Relaxed structures: SrTi2Nb2O6

One point defect at a time was put into SrTi2Nb2O6: Ti vacancy; Ti-on-Nb antisite. The perfect cell has 44 atoms. Its lattice was held, and the atoms relaxed.

A neutral Ti vacancy in SrTi2Nb2O6 (P4/mmm), 44-atom cell, relaxed in r2SCAN:
{"group": "I4mm", "cell": {"a": 8.156, "c": 16.15}, "sites": [["Nb", "8d", 0, 0.2543, 0.0015], ["Nb", "8d", 0, 0.2544, 0.4947], ["O", "2a", 0, 0, 0.2489], ["O", "2a", 0, 0, 0.7497], ["O", "4b", 0, 0.5, 0.2482], ["O", "8c", 0.2489, 0.2489, 0.9986], ["O", "8d", 0, 0.2469, 0.1305], ["O", "8d", 0, 0.2473, 0.8686], ["O", "8d", 0, 0.2481, 0.6273], ["O", "8d", 0, 0.2651, 0.3738], ["Sr", "8c", 0.2392, 0.2392, 0.2584], ["Ti", "2a", 0, 0, 0.1412], ["Ti", "2a", 0, 0, 0.634], ["Ti", "2a", 0, 0, 0.8667], ["Ti", "4b", 0, 0.5, 0.1277], ["Ti", "4b", 0, 0.5, 0.3629]]}

A neutral Ti vacancy in SrTi2Nb2O6 (P4/mmm), 44-atom cell, relaxed in PBEsol:
{"group": "Fmm2", "cell": {"a": 11.486, "b": 11.486, "c": 16.023}, "sites": [["Nb", "16e", 0.1264, 0.1264, 0.5011], ["Nb", "16e", 0.1268, 0.1268, 0.9948], ["O", "4a", 0, 0, 0.2497], ["O", "4a", 0, 0, 0.7489], ["O", "8b", 0.25, 0.25, 0.2483], ["O", "8c", 0, 0.2491, 0.4986], ["O", "8d", 0.2491, 0, 0.4986], ["O", "16e", 0.1238, 0.1238, 0.3686], ["O", "16e", 0.1239, 0.1239, 0.6305], ["O", "16e", 0.1244, 0.1244, 0.1276], ["O", "16e", 0.1318, 0.1318, 0.8731], ["Sr", "8c", 0, 0.238, 0.7589], ["Sr", "8d", 0.238, 0, 0.7589], ["Ti", "4a", 0, 0, 0.1334], ["Ti", "4a", 0, 0, 0.3668], ["Ti", "4a", 0, 0, 0.6398], ["Ti", "8b", 0.25, 0.25, 0.1281], ["Ti", "8b", 0.25, 0.25, 0.3637]]}

A neutral Ti-on-Nb antisite in SrTi2Nb2O6 (P4/mmm), 44-atom cell, relaxed in r2SCAN:
{"group": "Immm", "cell": {"a": 8.156, "b": 8.156, "c": 16.15}, "sites": [["Nb", "2a", 0, 0, 0], ["Nb", "2c", 0, 0, 0.5], ["Nb", "2d", 0, 0.5, 0], ["Nb", "8n", 0.2492, 0.2494, 0.5], ["O", "4g", 0, 0.2499, 0], ["O", "4h", 0, 0.2538, 0.5], ["O", "4i", 0, 0, 0.1317], ["O", "4i", 0, 0, 0.3682], ["O", "4j", 0, 0.5, 0.1303], ["O", "4j", 0, 0.5, 0.3735], ["O", "8m", 0.2453, 0.5, 0.2502], ["O", "16o", 0.2497, 0.2503, 0.3688], ["Sr", "8l", 0, 0.2521, 0.2501], ["Ti", "2b", 0, 0.5, 0.5], ["Ti", "8m", 0.2493, 0, 0.3686], ["Ti", "8m", 0.2498, 0.5, 0.3678]]}

A neutral Ti-on-Nb antisite in SrTi2Nb2O6 (P4/mmm), 44-atom cell, relaxed in PBEsol:
{"group": "C2/m", "cell": {"a": 11.486, "b": 16.023, "c": 8.122, "beta": 135.0}, "sites": [["Nb", "2a", 0, 0, 0], ["Nb", "2c", 0, 0, 0.5], ["Nb", "2d", 0, 0.5, 0.5], ["Nb", "4i", 0.2499, 0.5, 0.0008], ["Nb", "4i", 0.2499, 0.5, 0.499], ["O", "4g", 0, 0.1308, 0], ["O", "4g", 0, 0.3722, 0], ["O", "4h", 0, 0.1314, 0.5], ["O", "4h", 0, 0.3686, 0.5], ["O", "4i", 0.2463, 0.5, 0.2463], ["O", "4i", 0.2499, 0.5, 0.7499], ["O", "8j", 0, 0.25, 0.7533], ["O", "8j", 0.2498, 0.3687, 0.9998], ["O", "8j", 0.2498, 0.3687, 0.4998], ["Sr", "8j", 0.2491, 0.2497, 0.2491], ["Ti", "2b", 0, 0.5, 0], ["Ti", "8j", 0, 0.1312, 0.2502], ["Ti", "8j", 0, 0.3682, 0.2485]]}
